Relaxed structures: P6/mmm SrAg5(10-10) on P-1 Mg2V2O7(001)

4 cells of SrAg5(10-10) on 4 of Mg2V2O7(001), with [1-21-6] along [210]; the film is strained by +4.5% and −3.4% in the plane and +0.4% along its normal. The learned potential PET-MAD placed the film on the substrate, for up to three pairs of terminations. DFT then relaxed up to 6 Å on each side of the interface, with the rest of the substrate held and the rest of the film rigid, and the same atoms of each slab alone.

The interface (60 Ag, 32 Mg, 112 O, 12 Sr and 32 V atoms), relaxed in r2SCAN+rVV10:
248
Lattice="9.0616 5.3092 0 -1.5686 10.6184 0 0 0 48" pbc="T T F"
O 2.635 3.109 6.89
O 1.851 8.419 6.89
O 6.774 8.419 6.89
O 5.989 13.728 6.89
O 0.972 0.848 7.158
O 0.188 6.157 7.158
O 5.111 6.157 7.158
O 4.326 11.466 7.158
Mg 4.03 4.484 7.469
Mg 3.246 9.793 7.469
Mg 8.169 9.793 7.469
Mg 7.385 15.102 7.469
V 1.551 2.268 7.847
V 0.766 7.577 7.847
V 5.689 7.577 7.847
V 4.905 12.886 7.847
O 0.281 3.264 8.429
O 5.204 3.264 8.429
O -0.503 8.573 8.429
O 4.419 8.573 8.429
O 2.878 5.15 8.839
O 7.801 5.15 8.839
O 2.094 10.459 8.839
O 7.017 10.459 8.839
O 2.238 2.033 9.513
O 1.454 7.342 9.513
O 6.377 7.342 9.513
O 5.593 12.651 9.513
V 2.418 5.978 10.164
V 7.341 5.978 10.164
V 1.634 11.288 10.164
V 6.557 11.288 10.164
Mg 0.738 3.04 10.655
Mg -0.046 8.349 10.655
Mg 4.876 8.349 10.655
Mg 4.092 13.659 10.655
O 3.808 6.594 10.941
O 8.731 6.594 10.941
O 3.024 11.903 10.941
O 7.947 11.903 10.941
O 1.476 4.901 11.096
O 6.399 4.901 11.096
O 0.691 10.211 11.096
O 5.614 10.211 11.096
O 4.184 3.85 11.927
O 3.4 9.159 11.927
O 8.323 9.159 11.927
O 7.538 14.468 11.927
O 1.911 2.145 12.18
O 1.127 7.454 12.18
O 6.05 7.454 12.18
O 5.266 12.763 12.18
Mg 0.059 5.694 12.389
Mg 4.982 5.694 12.389
Mg -0.725 11.003 12.389
Mg 4.198 11.003 12.389
V 3.266 2.856 12.952
V 2.482 8.165 12.952
V 7.405 8.165 12.952
V 6.62 13.474 12.952
O 3.533 6.866 13.646
O 8.456 6.866 13.646
O 2.749 12.175 13.646
O 7.672 12.175 13.646
O 2.767 3.76 14.227
O 1.983 9.069 14.227
O 6.906 9.069 14.227
O 6.121 14.379 14.227
O 0.384 5.254 14.398
O 5.307 5.254 14.398
O -0.4 10.564 14.398
O 4.523 10.564 14.398
V 0.088 1.019 15.2
V -0.697 6.328 15.2
V 4.226 6.328 15.2
V 3.442 11.637 15.2
Mg 1.562 4.243 15.71
Mg 6.485 4.243 15.71
Mg 0.778 9.553 15.71
Mg 5.701 9.553 15.71
O 0.874 2.345 15.878
O 0.09 7.654 15.878
O 5.013 7.654 15.878
O 4.228 12.964 15.878
O 2.794 5.884 16.13
O 7.717 5.884 16.13
O 2.01 11.193 16.13
O 6.933 11.193 16.13
O 0.237 5.246 16.97
O 5.16 5.246 16.97
O -0.547 10.556 16.97
O 4.376 10.556 16.97
O 2.942 3.476 17.222
O 2.158 8.785 17.222
O 7.081 8.785 17.222
O 6.297 14.095 17.222
Mg 2.254 1.578 17.39
Mg 1.469 6.887 17.39
Mg 6.392 6.887 17.39
Mg 5.608 12.196 17.39
V 3.728 4.802 17.9
V 2.944 10.112 17.9
V 7.867 10.112 17.9
V 7.083 15.421 17.9
O 2.647 5.876 18.702
O 7.57 5.876 18.702
O 1.863 11.185 18.702
O 6.786 11.185 18.702
O 1.049 2.061 18.873
O 0.265 7.37 18.873
O 5.188 7.37 18.873
O 4.404 12.68 18.873
O -0.501 4.264 19.454
O 4.422 4.264 19.454
O -1.285 9.574 19.454
O 3.638 9.573 19.454
V 0.55 2.966 20.148
V -0.234 8.275 20.148
V 4.689 8.275 20.148
V 3.904 13.584 20.148
Mg 2.973 5.437 20.711
Mg 7.896 5.437 20.711
Mg 2.188 10.746 20.711
Mg 7.111 10.746 20.711
O 1.114 8.996 20.911
O 1.855 3.717 21.035
O 6.053 8.944 20.979
O 5.204 14.326 20.991
O 2.915 12.585 21.138
O 3.747 7.283 21.17
O 8.718 7.253 21.168
O 7.91 12.563 21.172
O 5.571 11.545 21.897
O 1.564 6.196 22.015
O 6.53 6.207 22.003
O 3.294 9.87 22.158
O 7.449 15.161 22.16
Mg 3.1 2.783 22.34
O 4.182 4.576 22.296
Mg 7.278 8.067 22.348
O 8.368 9.819 22.272
O 0.71 11.569 22.27
Mg 2.234 8.117 22.355
Mg 6.461 13.332 22.367
V 0.82 4.976 22.929
V 5.717 5.012 22.919
V 4.482 10.777 22.965
V -0.389 10.555 23.108
O 0.547 9.124 23.647
O 5.013 14.232 23.612
O 1.956 3.736 23.739
O 5.376 9.588 23.962
O 3.687 11.899 23.957
O 6.818 12.576 24.324
O 0.452 0.645 24.435
O 0.556 5.72 24.402
O 2.663 7.91 24.364
O 7.423 7.9 24.422
O 5.649 5.829 24.453
Mg 4.14 6.897 24.992
V 1.347 8.75 25.187
V 5.531 13.41 25.163
Mg 7.665 6.029 25.251
V 6.339 8.925 25.274
Mg -0.893 6.407 25.423
V 2.267 4.147 25.523
Mg 2.865 11.898 25.723
O 1.88 10.205 25.926
O 3.182 2.763 26.034
O 3.215 5.519 26.015
O 6.206 14.727 26.024
O 7.041 10.241 26.143
O 0.129 7.978 26.172
O 5.157 8.106 26.296
O 4.714 12.395 26.379
O 0.992 4.086 26.605
Sr -1.3 9.134 27.896
Sr 5.552 10.583 28.034
Sr 1.817 2.398 28.118
Sr 4.083 6.506 28.122
Ag 7.625 6.99 28.077
Ag 3.915 13.826 28.147
Ag 0.265 5.733 28.152
Ag 2.216 9.747 28.191
Ag 6.647 5.067 29.765
Ag 1.311 7.691 29.754
Ag 8.235 9.146 29.796
Ag 2.934 11.833 29.787
Ag 7.953 11.857 30.416
Ag 4.267 3.88 30.532
Ag 0.762 10.347 30.547
Ag 1.56 5.033 30.57
Ag 8.793 6.526 30.624
Ag 6.095 7.694 30.569
Ag 3.506 9.148 30.559
Ag 5.296 13.021 30.556
Ag 5.809 10.389 31.336
Ag 7.522 14.441 31.312
Ag 2.083 2.412 31.366
Ag 3.775 6.478 31.368
Ag 2.942 4.438 33.001
Sr 6.536 5.103 33.001
Sr 1.221 7.757 33.001
Ag 4.815 8.42 33.001
Sr 8.41 9.085 33.001
Ag -0.5 11.075 33.001
Sr 3.095 11.739 33.001
Ag 6.688 12.402 33.001
Ag 2.005 2.447 34.653
Ag 3.878 6.429 34.653
Ag 5.751 10.411 34.653
Ag 7.625 14.393 34.653
Ag 4.27 3.776 35.479
Ag 1.613 5.103 35.475
Ag 8.801 6.43 35.475
Ag 6.143 7.758 35.479
Ag 3.486 9.084 35.475
Ag 0.828 10.413 35.479
Ag 8.017 11.74 35.479
Ag 5.359 13.066 35.475
Ag 6.535 5.101 36.3
Ag 1.22 7.756 36.3
Ag 8.409 9.083 36.3
Ag 3.094 11.738 36.3
Sr 2.009 2.449 37.92
Ag 0.285 5.766 37.926
Sr 3.883 6.43 37.92
Ag 7.474 7.093 37.926
Ag 2.158 9.747 37.926
Sr 5.756 10.412 37.92
Ag 4.032 13.729 37.926
Sr 7.629 14.394 37.92
Ag 6.535 5.103 39.692
Ag 1.22 7.758 39.692
Ag 8.408 9.085 39.692
Ag 3.093 11.739 39.692
Ag 1.681 5.069 40.25
Ag 8.87 6.396 40.25
Ag 3.555 9.051 40.25
Ag 5.428 13.033 40.25
Ag 4.205 3.811 40.25
Ag 6.079 7.793 40.25
Ag 0.763 10.448 40.25
Ag 7.952 11.775 40.25
Ag 2.004 2.449 41.075
Ag 3.878 6.431 41.075
Ag 5.751 10.412 41.075
Ag 7.624 14.394 41.075

The strained slab of P6/mmm SrAg5(10-10) alone (60 Ag and 12 Sr atoms), relaxed in r2SCAN+rVV10:
72
Lattice="9.0616 5.3092 0 -1.5686 10.6184 0 0 0 26.88" pbc="T T F"
Ag 0.26 5.792 6.942
Ag 7.45 7.119 6.942
Ag 2.135 9.774 6.942
Ag 4.002 13.759 6.943
Sr 1.992 2.469 7.038
Sr 3.866 6.45 7.038
Sr 5.738 10.432 7.039
Sr 7.612 14.415 7.038
Ag 6.522 5.125 8.575
Ag 1.206 7.779 8.572
Ag 8.395 9.107 8.574
Ag 3.077 11.762 8.573
Ag 4.229 3.811 9.364
Ag 1.622 5.114 9.358
Ag 8.811 6.44 9.356
Ag 6.1 7.794 9.36
Ag 3.493 9.096 9.36
Ag 0.786 10.447 9.363
Ag 7.974 11.777 9.361
Ag 5.368 13.075 9.355
Ag 1.985 2.473 10.24
Ag 3.86 6.454 10.24
Ag 5.734 10.436 10.24
Ag 7.603 14.42 10.24
Ag 2.924 4.463 11.86
Sr 6.519 5.128 11.86
Sr 1.204 7.782 11.86
Ag 4.797 8.445 11.86
Sr 8.392 9.11 11.86
Ag -0.518 11.1 11.86
Sr 3.077 11.764 11.86
Ag 6.67 12.427 11.86
Ag 1.987 2.472 13.512
Ag 3.86 6.454 13.512
Ag 5.734 10.436 13.512
Ag 7.607 14.418 13.512
Ag 4.252 3.801 14.338
Ag 1.595 5.127 14.334
Ag 8.783 6.455 14.334
Ag 6.125 7.783 14.338
Ag 3.468 9.109 14.334
Ag 0.81 10.438 14.338
Ag 7.999 11.765 14.338
Ag 5.341 13.091 14.334
Ag 6.518 5.126 15.159
Ag 1.203 7.781 15.159
Ag 8.391 9.108 15.159
Ag 3.076 11.763 15.159
Sr 1.991 2.473 16.779
Ag 0.268 5.79 16.785
Sr 3.865 6.455 16.779
Ag 7.456 7.118 16.785
Ag 2.141 9.772 16.785
Sr 5.738 10.437 16.779
Ag 4.014 13.754 16.785
Sr 7.611 14.419 16.779
Ag 6.517 5.128 18.551
Ag 1.202 7.782 18.551
Ag 8.39 9.11 18.551
Ag 3.075 11.764 18.551
Ag 4.187 3.836 19.109
Ag 1.664 5.094 19.109
Ag 8.852 6.421 19.109
Ag 6.061 7.818 19.109
Ag 3.537 9.076 19.109
Ag 0.746 10.473 19.109
Ag 7.934 11.8 19.109
Ag 5.41 13.058 19.109
Ag 1.987 2.474 19.934
Ag 3.86 6.455 19.934
Ag 5.733 10.437 19.934
Ag 7.606 14.419 19.934

The interface (60 Ag, 32 Mg, 112 O, 12 Sr and 32 V atoms), relaxed in r2SCAN+rVV10:
248
Lattice="9.0616 5.3092 0 -1.5686 10.6184 0 0 0 48" pbc="T T F"
O 2.635 3.109 6.911
O 1.851 8.419 6.911
O 6.774 8.419 6.911
O 5.989 13.728 6.911
O 0.972 0.848 7.179
O 0.188 6.157 7.179
O 5.111 6.157 7.179
O 4.326 11.466 7.179
Mg 4.03 4.484 7.49
Mg 3.246 9.793 7.49
Mg 8.169 9.793 7.49
Mg 7.385 15.102 7.49
V 1.551 2.268 7.868
V 0.766 7.577 7.868
V 5.689 7.577 7.868
V 4.905 12.886 7.868
O 0.281 3.264 8.45
O 5.204 3.264 8.45
O -0.503 8.573 8.45
O 4.419 8.573 8.45
O 2.878 5.15 8.86
O 7.801 5.15 8.86
O 2.094 10.459 8.86
O 7.017 10.459 8.86
O 2.238 2.033 9.534
O 1.454 7.342 9.534
O 6.377 7.342 9.534
O 5.593 12.651 9.534
V 2.418 5.978 10.185
V 7.341 5.978 10.185
V 1.634 11.288 10.185
V 6.557 11.288 10.185
Mg 0.738 3.04 10.676
Mg -0.046 8.349 10.676
Mg 4.876 8.349 10.676
Mg 4.092 13.659 10.676
O 3.808 6.594 10.963
O 8.731 6.594 10.963
O 3.024 11.903 10.963
O 7.947 11.903 10.963
O 1.476 4.901 11.117
O 6.399 4.901 11.117
O 0.691 10.211 11.117
O 5.614 10.211 11.117
O 4.184 3.85 11.948
O 3.4 9.159 11.948
O 8.323 9.159 11.948
O 7.538 14.468 11.948
O 1.911 2.145 12.201
O 1.127 7.454 12.201
O 6.05 7.454 12.201
O 5.266 12.763 12.201
Mg 0.059 5.694 12.411
Mg 4.982 5.694 12.411
Mg -0.725 11.003 12.411
Mg 4.198 11.003 12.411
V 3.266 2.856 12.973
V 2.482 8.165 12.973
V 7.405 8.165 12.973
V 6.62 13.474 12.973
O 3.533 6.866 13.667
O 8.456 6.866 13.667
O 2.749 12.175 13.667
O 7.672 12.175 13.667
O 2.767 3.76 14.248
O 1.983 9.069 14.248
O 6.906 9.069 14.248
O 6.121 14.379 14.248
O 0.384 5.254 14.419
O 5.307 5.254 14.419
O -0.4 10.564 14.419
O 4.523 10.564 14.419
V 0.088 1.019 15.221
V -0.697 6.328 15.221
V 4.226 6.328 15.221
V 3.442 11.637 15.221
Mg 1.562 4.243 15.732
Mg 6.485 4.243 15.732
Mg 0.778 9.553 15.732
Mg 5.701 9.553 15.732
O 0.874 2.345 15.899
O 0.09 7.654 15.899
O 5.013 7.654 15.899
O 4.228 12.964 15.899
O 2.794 5.884 16.151
O 7.717 5.884 16.151
O 2.01 11.193 16.151
O 6.933 11.193 16.151
O 0.237 5.246 16.991
O 5.16 5.246 16.991
O -0.547 10.556 16.991
O 4.376 10.556 16.991
O 2.942 3.476 17.243
O 2.158 8.785 17.243
O 7.081 8.785 17.243
O 6.297 14.095 17.243
Mg 2.254 1.578 17.411
Mg 1.469 6.887 17.411
Mg 6.392 6.887 17.411
Mg 5.608 12.196 17.411
V 3.728 4.802 17.921
V 2.944 10.112 17.921
V 7.867 10.112 17.921
V 7.083 15.421 17.921
O 2.647 5.876 18.723
O 7.57 5.876 18.723
O 1.863 11.185 18.723
O 6.786 11.185 18.723
O 1.049 2.061 18.895
O 0.265 7.37 18.895
O 5.188 7.37 18.895
O 4.404 12.68 18.895
O -0.501 4.264 19.475
O 4.422 4.264 19.475
O -1.285 9.574 19.475
O 3.638 9.573 19.475
V 0.55 2.966 20.169
V -0.234 8.275 20.169
V 4.689 8.275 20.169
V 3.904 13.584 20.169
Mg 2.973 5.437 20.732
Mg 7.896 5.437 20.732
Mg 2.188 10.746 20.732
Mg 7.111 10.746 20.732
O 1.915 3.655 20.944
O 6.047 8.969 20.942
O 1.117 8.976 20.96
O 5.246 14.321 20.95
O 3.769 7.277 21.205
O 8.686 7.266 21.19
O 2.976 12.579 21.187
O 7.896 12.576 21.188
O 1.556 6.235 22.031
O 5.681 11.557 22.049
O 6.493 6.18 22.105
O 0.778 11.507 22.117
O 4.203 4.488 22.223
O 3.36 9.878 22.24
O 8.271 9.863 22.167
O 7.534 15.125 22.193
Mg 6.404 13.42 22.309
Mg 3.071 2.766 22.442
Mg 2.318 8.092 22.444
Mg 7.232 8.065 22.408
V 5.621 5.032 23.016
V 0.557 5.217 22.964
V -0.155 10.402 23.023
V 4.741 10.512 23.017
O 1.497 3.818 23.594
O 5.772 9.168 23.612
O 0.823 9.024 23.666
O 5.135 14.318 23.68
O 0.04 6.097 24.248
O 5.146 5.773 24.392
O -0.653 11.141 24.397
O 4.32 11.333 24.372
O 7.746 7.775 24.509
O 3.446 2.484 24.621
O 2.909 7.877 24.694
V 2.196 3.503 25.205
V 6.559 8.806 25.179
V 1.598 8.804 25.291
O 6.832 13.155 25.52
V 5.512 14.202 25.483
Mg 4.003 6.594 25.721
Mg 8.769 6.588 25.696
Mg 3.074 11.978 25.711
O 2.755 4.966 25.856
Mg -0.816 6.548 25.928
O 7.245 10.094 26.014
O 2.069 10.266 25.992
O 7.546 5.079 26.138
O 1.079 2.719 26.207
O 5.496 7.934 26.162
O 4.233 13.502 26.333
O 0.653 7.91 26.36
Ag 0.155 11.38 27.922
Ag 3.142 4.907 28.144
Ag 6.768 13.032 28.133
Ag 5.046 8.937 28.174
Ag 8.307 5.102 28.742
Ag 0.114 8.785 28.789
Ag 7.303 10.373 28.814
Ag 1.004 3.366 28.878
Ag 5.379 6.233 28.901
Ag 2.864 7.532 28.886
Ag 4.708 11.5 28.93
Ag 3.654 2.343 28.968
Ag 0.633 6.135 29.544
Ag 7.604 7.675 29.548
Ag 2.396 10.211 29.528
Ag 6.037 3.588 29.561
Sr 1.325 0.901 31.164
Ag -0.365 4.234 31.218
Ag 6.866 5.584 31.21
Ag 1.477 8.224 31.223
Sr 3.249 4.895 31.265
Sr 5.068 8.913 31.288
Ag 3.399 12.209 31.261
Sr 7.03 12.859 31.252
Ag 5.894 3.58 32.85
Ag 0.579 6.235 32.85
Ag 7.767 7.562 32.85
Ag 2.452 10.217 32.85
Ag 3.628 2.254 33.672
Ag 0.971 3.582 33.675
Ag 8.159 4.91 33.675
Ag 5.502 6.236 33.672
Ag 2.844 7.564 33.675
Ag 0.187 8.89 33.672
Ag 7.375 10.218 33.672
Ag 4.717 11.546 33.675
Ag 1.363 0.925 34.497
Ag 3.236 4.907 34.497
Ag 5.109 8.889 34.497
Ag 6.982 12.871 34.497
Ag 2.3 2.917 36.149
Sr 5.894 3.581 36.149
Sr 0.579 6.236 36.149
Ag 4.173 6.899 36.149
Sr 7.768 7.563 36.149
Ag -1.142 9.553 36.149
Sr 2.453 10.218 36.149
Ag 6.046 10.88 36.149
Ag 1.359 0.927 37.767
Ag 3.233 4.909 37.767
Ag 5.106 8.891 37.767
Ag 6.979 12.873 37.767
Ag 3.618 2.26 38.625
Ag 0.974 3.58 38.617
Ag 8.162 4.907 38.617
Ag 5.491 6.242 38.625
Ag 2.847 7.562 38.617
Ag 0.176 8.896 38.625
Ag 7.365 10.224 38.625
Ag 4.72 11.544 38.617
Ag 5.891 3.58 39.416
Ag 0.576 6.234 39.416
Ag 7.764 7.562 39.416
Ag 2.449 10.216 39.416
Sr 1.364 0.93 40.941
Sr 3.237 4.912 40.941
Sr 5.111 8.894 40.941
Sr 6.984 12.876 40.941
Ag -0.361 4.247 41.057
Ag 6.828 5.574 41.057
Ag 1.512 8.229 41.057
Ag 3.386 12.211 41.057

The strained slab of P6/mmm SrAg5(10-10) alone (60 Ag and 12 Sr atoms), relaxed in r2SCAN+rVV10:
72
Lattice="9.0616 5.3092 0 -1.5686 10.6184 0 0 0 26.88" pbc="T T F"
Ag 1.274 0.96 6.962
Ag 3.317 4.859 6.963
Ag 5.018 8.929 6.96
Ag 7.074 12.815 6.96
Ag 3.536 2.232 7.769
Ag 1.053 3.587 7.766
Ag 8.201 4.806 7.773
Ag 5.454 6.318 7.774
Ag 2.882 7.469 7.769
Ag 0.146 8.969 7.77
Ag 7.287 10.188 7.768
Ag 4.806 11.554 7.771
Ag 5.823 3.606 8.405
Ag 0.511 6.258 8.405
Ag 7.832 7.517 8.406
Ag 2.516 10.179 8.403
Sr 1.379 0.908 10.113
Ag -0.36 4.234 10.107
Sr 3.218 4.909 10.114
Ag 6.828 5.561 10.107
Ag 1.514 8.217 10.107
Sr 5.124 8.873 10.112
Ag 3.386 12.199 10.107
Sr 6.966 12.872 10.113
Ag 5.892 3.57 11.728
Ag 0.577 6.225 11.728
Ag 7.765 7.552 11.728
Ag 2.45 10.207 11.728
Ag 3.627 2.244 12.549
Ag 5.5 6.226 12.549
Ag 0.185 8.881 12.549
Ag 7.373 10.208 12.549
Ag 0.969 3.573 12.553
Ag 8.157 4.9 12.553
Ag 2.842 7.555 12.553
Ag 4.715 11.536 12.553
Ag 1.361 0.916 13.374
Ag 3.234 4.898 13.374
Ag 5.107 8.88 13.374
Ag 6.981 12.861 13.374
Ag 2.298 2.907 15.026
Sr 5.893 3.572 15.027
Sr 0.578 6.226 15.027
Ag 4.171 6.889 15.026
Sr 7.766 7.553 15.027
Ag -1.144 9.544 15.026
Sr 2.451 10.208 15.027
Ag 6.045 10.871 15.026
Ag 1.358 0.917 16.644
Ag 3.231 4.899 16.644
Ag 5.104 8.881 16.644
Ag 6.978 12.863 16.644
Ag 3.616 2.25 17.503
Ag 0.972 3.57 17.494
Ag 8.161 4.897 17.494
Ag 5.49 6.232 17.503
Ag 2.845 7.552 17.494
Ag 0.175 8.887 17.503
Ag 7.363 10.214 17.503
Ag 4.719 11.534 17.494
Ag 5.889 3.57 18.294
Ag 0.574 6.225 18.294
Ag 7.762 7.552 18.294
Ag 2.447 10.207 18.294
Sr 1.363 0.92 19.819
Sr 3.236 4.902 19.819
Sr 5.109 8.884 19.819
Sr 6.982 12.866 19.819
Ag -0.362 4.237 19.934
Ag 6.826 5.564 19.934
Ag 1.511 8.219 19.934
Ag 3.384 12.201 19.934
